Relaxed structures from a DFT study of the bcc W(110) / 6 atomic planes of Ta-terminated anti-CdI2-type Ta2N(0001) / bcc W(110) junction

They can include metastable forms and reference structures, such as a clean host or a free molecule. Learned potentials proposed many of the starting structures, and made any amorphous part.

The stack (N16Ta32W90), relaxed in r2SCAN under constraints:
138
Lattice="5.2781 0 0 -0.3185 12.206 0 0 0 44" pbc="T T F"
W 1.448 0.678 6.5
W 4.345 2.034 6.5
W 1.964 3.391 6.5
W 4.861 4.747 6.5
W 2.48 6.103 6.5
W 0.099 7.459 6.5
W 2.995 8.815 6.5
W 0.614 10.172 6.5
W 3.511 11.528 6.5
W 0 0 8.734
W 2.897 1.356 8.734
W 0.516 2.712 8.734
W 3.413 4.069 8.734
W 1.031 5.425 8.734
W 3.928 6.781 8.734
W 1.547 8.137 8.734
W 4.444 9.494 8.734
W 2.063 10.85 8.734
W 1.451 0.679 10.976
W 4.343 2.033 10.977
W 1.957 3.387 10.976
W 4.853 4.74 10.971
W 2.475 6.096 10.968
W 0.097 7.456 10.97
W 2.996 8.818 10.971
W 0.617 10.177 10.97
W 3.516 11.532 10.973
W 0.01 0.012 13.207
W 2.898 1.363 13.215
W 0.507 2.709 13.214
W 3.396 4.058 13.202
W 1.014 5.416 13.194
W 3.92 6.778 13.184
W 1.55 8.136 13.176
W 4.454 9.496 13.19
W 2.076 10.86 13.2
W 4.761 4.746 15.421
W 2.398 6.089 15.394
W 0.069 7.445 15.419
W 3.037 8.816 15.415
W 0.695 10.178 15.403
W 3.594 11.531 15.428
W 1.493 0.676 15.458
W 4.328 2.038 15.471
W 1.888 3.4 15.46
Ta 2.967 1.294 17.775
Ta 0.403 2.783 17.785
Ta 3.092 4.291 17.784
Ta 0.42 5.808 17.791
Ta 2.927 7.351 17.804
Ta 0.107 8.896 17.797
Ta 2.622 10.453 17.767
Ta -0.04 11.991 17.761
N 4.447 10.401 19.044
N 4.749 1.266 19.108
N 2.131 2.79 19.136
N 4.773 4.292 19.149
N 2.097 5.786 19.145
N 4.658 7.298 19.116
N 1.906 8.842 19.063
N 1.782 11.937 19.067
Ta 3.668 8.845 20.348
Ta 0.964 10.366 20.336
Ta 1.247 1.212 20.371
Ta 3.879 2.744 20.394
Ta 1.219 4.276 20.405
Ta 3.817 5.806 20.396
Ta 1.112 7.328 20.374
Ta 3.575 11.893 20.351
Ta 3.048 1.2 22.735
Ta 2.862 7.29 22.732
Ta 0.158 8.812 22.709
Ta 2.756 10.342 22.701
Ta 0.097 11.874 22.712
Ta 0.401 2.725 22.756
Ta 3.011 4.252 22.77
Ta 0.306 5.772 22.758
N 4.824 1.146 23.999
N 2.194 2.681 24.039
N 2.067 5.776 24.042
N 4.594 7.32 23.989
N 1.878 8.832 23.96
N 4.481 10.325 23.957
N 1.845 11.827 23.97
N 4.806 4.217 24.062
Ta 1.328 1.117 25.331
Ta 4.016 2.627 25.345
Ta 1.352 4.165 25.339
Ta 3.865 5.722 25.309
Ta 1.046 7.267 25.302
Ta 3.554 8.81 25.315
Ta 0.885 10.327 25.322
Ta 3.574 11.834 25.321
W 5.248 0.371 27.635
W 2.805 1.732 27.648
W 2.091 11.215 27.646
W 0.386 3.084 27.679
W 3.285 4.437 27.703
W 0.944 5.799 27.69
W 3.913 7.17 27.687
W 1.582 8.526 27.712
W 4.497 9.869 27.684
W 1.401 1.046 29.89
W 4.288 2.397 29.899
W 1.904 3.755 29.905
W 4.804 5.119 29.915
W 2.431 6.478 29.929
W 0.06 7.836 29.921
W 2.966 9.198 29.911
W 0.584 10.557 29.903
W 3.473 11.906 29.891
W 5.234 0.376 32.128
W 2.848 1.73 32.129
W 0.465 3.083 32.132
W 3.363 4.438 32.135
W 0.984 5.797 32.134
W 3.883 7.159 32.135
W 1.505 8.519 32.137
W 4.405 9.874 32.134
W 2.023 11.227 32.129
W 1.402 1.052 34.371
W 4.299 2.408 34.371
W 1.918 3.765 34.371
W 4.815 5.121 34.371
W 2.434 6.477 34.371
W 0.052 7.833 34.371
W 2.949 9.189 34.371
W 0.568 10.546 34.371
W 3.465 11.902 34.371
W 5.232 0.374 36.605
W 2.851 1.73 36.605
W 0.469 3.086 36.605
W 3.366 4.443 36.605
W 0.985 5.799 36.605
W 3.882 7.155 36.605
W 1.501 8.511 36.605
W 4.398 9.868 36.605
W 2.016 11.224 36.605

The stack (N16Ta32W90), relaxed in r2SCAN under constraints:
138
Lattice="5.2781 0 0 -0.3185 12.206 0 0 0 44" pbc="T T F"
W 1.45 0.675 6.5
W 4.346 2.032 6.5
W 1.965 3.388 6.5
W 4.862 4.744 6.5
W 2.481 6.1 6.5
W 0.1 7.457 6.5
W 2.997 8.813 6.5
W 0.615 10.169 6.5
W 3.512 11.525 6.5
W 2.898 1.354 8.734
W 0.517 2.71 8.734
W 3.414 4.066 8.734
W 1.032 5.422 8.734
W 3.929 6.778 8.734
W 1.548 8.135 8.734
W 4.445 9.491 8.734
W 2.064 10.847 8.734
W -0.317 12.203 8.734
W 1.445 0.671 10.969
W 4.345 2.031 10.971
W 1.966 3.392 10.97
W 4.866 4.751 10.967
W 2.488 6.105 10.972
W 0.104 7.459 10.976
W 2.996 8.814 10.975
W 0.61 10.168 10.974
W 3.506 11.522 10.971
W 2.885 1.353 13.185
W 0.513 2.711 13.176
W 3.422 4.07 13.187
W 1.048 5.431 13.195
W 3.942 6.787 13.204
W 1.552 8.135 13.214
W 4.437 9.483 13.21
W 2.048 10.836 13.201
W 4.943 12.196 13.197
W 1.368 0.67 15.403
W 4.314 2.036 15.423
W 2.004 3.403 15.413
W 4.946 4.755 15.397
W 2.575 6.096 15.432
W 0.555 10.17 15.446
W 3.422 11.522 15.417
W 0.159 7.448 15.461
W 2.994 8.812 15.464
Ta 4.626 0.449 17.774
Ta 1.837 2.004 17.804
Ta 4.29 3.547 17.807
Ta 1.542 5.087 17.787
Ta 4.186 6.599 17.779
Ta 1.612 8.097 17.773
Ta 4.327 9.59 17.761
Ta 1.719 11.108 17.753
N 2.803 0.501 19.035
N -0.105 11.163 19.049
N 0.042 2.063 19.074
N 2.577 3.6 19.134
N 2.499 6.589 19.142
N -0.123 8.102 19.122
N 2.533 9.63 19.088
N -0.123 5.099 19.154
Ta 1.016 0.529 20.331
Ta 0.752 9.681 20.349
Ta 3.38 11.21 20.331
Ta 3.572 2.041 20.363
Ta 0.85 3.559 20.392
Ta 3.438 5.087 20.408
Ta 0.771 6.62 20.398
Ta 3.396 8.149 20.372
Ta 4.495 0.563 22.709
Ta 1.772 2.08 22.739
Ta 1.632 8.178 22.728
Ta 4.258 9.708 22.702
Ta 1.59 11.24 22.693
Ta 4.329 3.592 22.77
Ta 1.648 5.117 22.77
Ta 4.276 6.646 22.752
N -0.127 11.228 23.947
N 2.768 0.521 23.967
N 0.023 2.058 24.029
N 2.495 6.697 24.013
N -0.125 8.225 23.978
N 2.53 9.737 23.959
N 2.541 3.621 24.066
N 5.133 5.164 24.051
Ta 1.053 0.574 25.294
Ta 3.505 2.118 25.297
Ta 0.718 3.672 25.328
Ta 3.309 5.219 25.348
Ta 0.703 6.736 25.34
Ta 3.419 8.229 25.328
Ta 0.844 9.728 25.321
Ta 3.485 11.24 25.313
W 2.038 7.511 27.637
W 4.874 8.874 27.641
W 3.35 0.713 27.687
W 1.041 2.08 27.678
W 3.985 3.446 27.698
W 1.611 4.8 27.684
W 4.478 6.152 27.655
W 2.459 10.225 27.67
W 0.088 11.567 27.704
W 1.93 0.046 29.914
W 4.838 1.404 29.925
W 2.466 2.762 29.915
W 0.089 4.125 29.904
W 2.985 5.486 29.9
W 0.595 6.838 29.891
W 3.481 8.187 29.888
W 1.091 9.534 29.897
W 3.985 10.89 29.906
W 3.385 0.722 32.132
W 1.006 2.083 32.13
W 3.905 3.443 32.132
W 1.526 4.799 32.13
W 4.421 6.152 32.128
W 2.036 7.507 32.127
W 4.927 8.861 32.126
W 2.544 10.215 32.13
W 0.165 11.57 32.134
W 1.935 0.047 34.368
W 4.832 1.403 34.368
W 2.451 2.759 34.368
W 0.07 4.115 34.368
W 2.967 5.472 34.368
W 0.586 6.828 34.368
W 3.482 8.184 34.368
W 1.101 9.54 34.368
W 3.998 10.897 34.368
W 3.384 0.725 36.602
W 1.003 2.081 36.602
W 3.899 3.437 36.602
W 1.518 4.794 36.602
W 4.415 6.15 36.602
W 2.034 7.506 36.602
W 4.931 8.862 36.602
W 2.55 10.218 36.602
W 0.168 11.575 36.602

The stack (N16Ta32W90), relaxed in r2SCAN under constraints:
138
Lattice="5.2781 0 0 -0.3185 12.206 0 0 0 44" pbc="T T F"
W 1.448 0.678 6.5
W 4.345 2.034 6.5
W 1.964 3.391 6.5
W 4.861 4.747 6.5
W 2.48 6.103 6.5
W 0.099 7.459 6.5
W 2.995 8.815 6.5
W 0.614 10.172 6.5
W 3.511 11.528 6.5
W 0 0 8.734
W 2.897 1.356 8.734
W 0.516 2.712 8.734
W 3.413 4.069 8.734
W 1.031 5.425 8.734
W 3.928 6.781 8.734
W 1.547 8.137 8.734
W 4.444 9.494 8.734
W 2.063 10.85 8.734
W 1.454 0.681 10.976
W 4.345 2.036 10.975
W 1.96 3.39 10.975
W 4.856 4.744 10.972
W 2.477 6.1 10.971
W 0.098 7.46 10.972
W 2.997 8.821 10.969
W 0.62 10.178 10.968
W 3.519 11.533 10.973
W 0.014 0.009 13.205
W 2.901 1.357 13.213
W 0.509 2.706 13.209
W 3.399 4.061 13.203
W 1.017 5.422 13.199
W 3.919 6.783 13.185
W 1.548 8.139 13.179
W 4.456 9.498 13.19
W 2.081 10.86 13.196
W 1.901 3.392 15.444
W 4.774 4.745 15.419
W 2.405 6.099 15.412
W 0.079 7.467 15.43
W 3.047 8.831 15.408
W 0.707 10.182 15.398
W 3.606 11.524 15.434
W 1.504 0.672 15.46
W 4.338 2.037 15.462
Ta 2.94 1.345 17.769
Ta 0.371 2.841 17.759
Ta 3.026 4.366 17.759
Ta 0.317 5.915 17.793
Ta 2.785 7.468 17.815
Ta -0.025 9.015 17.806
Ta 2.535 10.543 17.781
Ta -0.087 12.051 17.773
N 1.193 4.419 19.047
N 3.765 5.971 19.044
N 1.192 1.357 19.114
N 3.844 2.888 19.079
N 1.005 7.529 19.1
N 3.556 9.052 19.147
N 3.498 12.049 19.136
N 0.87 10.55 19.151
Ta 2.058 2.94 20.346
Ta 4.677 4.464 20.342
Ta 4.706 1.407 20.36
Ta 1.983 5.981 20.355
Ta 4.537 7.495 20.385
Ta 1.828 9.018 20.402
Ta 4.424 10.548 20.402
Ta 1.761 12.079 20.384
Ta 2.96 1.445 22.708
Ta 0.282 2.976 22.707
Ta 2.854 4.499 22.721
Ta 0.026 12.12 22.729
Ta 0.129 6.015 22.751
Ta 2.709 7.53 22.768
Ta 0.046 9.054 22.765
Ta 2.676 10.585 22.752
N 1.236 1.447 23.96
N 3.833 2.944 23.961
N 1.112 4.463 24
N 3.537 9.105 24.035
N 0.908 10.637 23.999
N 3.564 12.154 23.976
N 3.63 6.018 24.062
N 0.914 7.573 24.065
Ta 4.848 1.453 25.33
Ta 2.143 2.976 25.307
Ta 4.621 4.523 25.294
Ta 1.801 6.074 25.311
Ta 4.358 7.626 25.349
Ta 4.432 10.653 25.341
Ta 1.865 12.151 25.337
Ta 1.726 9.155 25.352
W 3.019 9.977 27.648
W 0.574 11.341 27.648
W 3.745 0.492 27.67
W 1.361 1.834 27.708
W 4.295 3.183 27.706
W 1.983 4.546 27.678
W 4.939 5.915 27.696
W 2.576 7.27 27.692
W 0.174 8.623 27.669
W -0.01 1.152 29.912
W 2.892 2.515 29.918
W 0.522 3.873 29.929
W 3.429 5.23 29.926
W 1.054 6.59 29.911
W 3.951 7.952 29.906
W 1.564 9.307 29.901
W 4.45 10.657 29.895
W 2.059 12.005 29.902
W 3.831 0.479 32.135
W 1.451 1.832 32.141
W 4.352 3.19 32.14
W 1.974 4.55 32.136
W 4.873 5.911 32.137
W 2.494 7.267 32.137
W 0.112 8.621 32.134
W 3.006 9.975 32.133
W 0.619 11.33 32.133
W 0.01 1.158 34.374
W 2.907 2.515 34.374
W 0.526 3.871 34.374
W 3.423 5.227 34.374
W 1.041 6.583 34.374
W 3.938 7.94 34.374
W 1.557 9.296 34.374
W 4.454 10.652 34.374
W 2.073 12.008 34.374
W 3.84 0.48 36.608
W 1.458 1.837 36.608
W 4.355 3.193 36.608
W 1.974 4.549 36.608
W 4.871 5.905 36.608
W 2.49 7.261 36.608
W 0.109 8.618 36.608
W 3.006 9.974 36.608
W 0.624 11.33 36.608

One of the parted halves (N16Ta32W45), relaxed in r2SCAN with the first 18 atoms held:
93
Lattice="5.2781 0 0 -0.3185 12.206 0 0 0 44" pbc="T T F"
W 1.448 0.678 6.5
W 4.345 2.034 6.5
W 1.964 3.391 6.5
W 4.861 4.747 6.5
W 2.48 6.103 6.5
W 0.099 7.459 6.5
W 2.995 8.815 6.5
W 0.614 10.172 6.5
W 3.511 11.528 6.5
W 0 0 8.734
W 2.897 1.356 8.734
W 0.516 2.712 8.734
W 3.413 4.069 8.734
W 1.031 5.425 8.734
W 3.928 6.781 8.734
W 1.547 8.137 8.734
W 4.444 9.494 8.734
W 2.063 10.85 8.734
W 1.453 0.68 10.976
W 4.345 2.035 10.975
W 1.96 3.388 10.974
W 4.857 4.742 10.971
W 2.478 6.098 10.97
W 0.099 7.459 10.971
W 2.998 8.821 10.968
W 0.621 10.178 10.967
W 3.52 11.532 10.974
W 0.012 0.007 13.209
W 2.9 1.353 13.218
W 0.508 2.701 13.211
W 3.399 4.056 13.203
W 1.017 5.419 13.197
W 3.92 6.78 13.18
W 1.55 8.137 13.176
W 4.458 9.496 13.19
W 2.082 10.86 13.197
W 1.891 3.392 15.444
W 4.773 4.743 15.411
W 2.416 6.097 15.404
W 0.094 7.465 15.427
W 3.055 8.827 15.399
W 0.71 10.177 15.398
W 3.606 11.517 15.443
W 1.496 0.669 15.469
W 4.326 2.036 15.469
Ta 2.912 1.356 17.774
Ta 0.344 2.848 17.761
Ta 2.998 4.374 17.756
Ta 0.285 5.926 17.786
Ta 2.745 7.476 17.803
Ta -0.062 9.025 17.793
Ta 2.498 10.555 17.777
Ta -0.119 12.067 17.775
N 1.162 1.371 19.128
N 3.813 2.902 19.094
N 1.163 4.434 19.061
N 3.733 5.986 19.053
N 0.974 7.542 19.103
N 3.528 9.07 19.14
N 0.839 10.566 19.149
N 3.468 12.062 19.144
Ta 4.674 1.425 20.394
Ta 2.022 2.957 20.379
Ta 4.638 4.483 20.367
Ta 1.948 6.005 20.374
Ta 4.508 7.521 20.393
Ta 1.804 9.038 20.408
Ta 4.402 10.566 20.418
Ta 1.734 12.097 20.409
Ta 2.907 1.437 22.747
Ta 0.238 2.963 22.737
Ta 2.842 4.493 22.735
Ta 0.16 6.023 22.74
Ta 2.748 7.549 22.751
Ta 0.06 9.071 22.765
Ta 2.656 10.595 22.766
Ta -0.02 12.119 22.757
N 1.152 1.449 23.996
N 3.759 2.977 23.985
N 1.082 4.503 23.98
N 3.678 6.028 23.988
N 0.991 7.555 24.002
N 3.58 9.081 24.011
N 0.9 10.605 24.014
N 3.505 12.13 24.008
Ta 2.003 2.98 25.246
Ta 4.604 4.504 25.241
Ta 1.919 6.031 25.247
Ta 4.676 1.455 25.259
Ta 4.511 7.556 25.259
Ta 1.828 9.081 25.274
Ta 4.425 10.611 25.278
Ta 1.751 12.136 25.272

One of the parted halves (W45), relaxed in r2SCAN with the first 18 atoms held:
45
Lattice="5.2781 0 0 -0.3185 12.206 0 0 0 44" pbc="T T F"
W 0.01 1.158 34.374
W 2.907 2.515 34.374
W 0.526 3.871 34.374
W 3.423 5.227 34.374
W 1.041 6.583 34.374
W 3.938 7.94 34.374
W 1.557 9.296 34.374
W 4.454 10.652 34.374
W 2.073 12.008 34.374
W 3.84 0.48 36.608
W 1.458 1.837 36.608
W 4.355 3.193 36.608
W 1.974 4.549 36.608
W 4.871 5.905 36.608
W 2.49 7.261 36.608
W 0.109 8.618 36.608
W 3.006 9.974 36.608
W 0.624 11.33 36.608
W 3.839 0.48 27.75
W 1.458 1.836 27.75
W 4.355 3.192 27.75
W 1.973 4.549 27.75
W 4.87 5.905 27.75
W 2.489 7.261 27.75
W 0.108 8.618 27.75
W 3.005 9.973 27.75
W 0.624 11.33 27.75
W 0.01 1.158 29.9
W 2.907 2.515 29.9
W 0.526 3.871 29.9
W 3.423 5.227 29.9
W 1.041 6.583 29.9
W 3.938 7.939 29.9
W 1.557 9.296 29.9
W 4.454 10.652 29.9
W 2.073 12.008 29.9
W 3.839 0.48 32.14
W 1.458 1.836 32.14
W 4.355 3.193 32.139
W 1.974 4.549 32.139
W 4.871 5.905 32.139
W 2.489 7.261 32.139
W 0.108 8.617 32.139
W 3.005 9.974 32.139
W 0.624 11.33 32.139
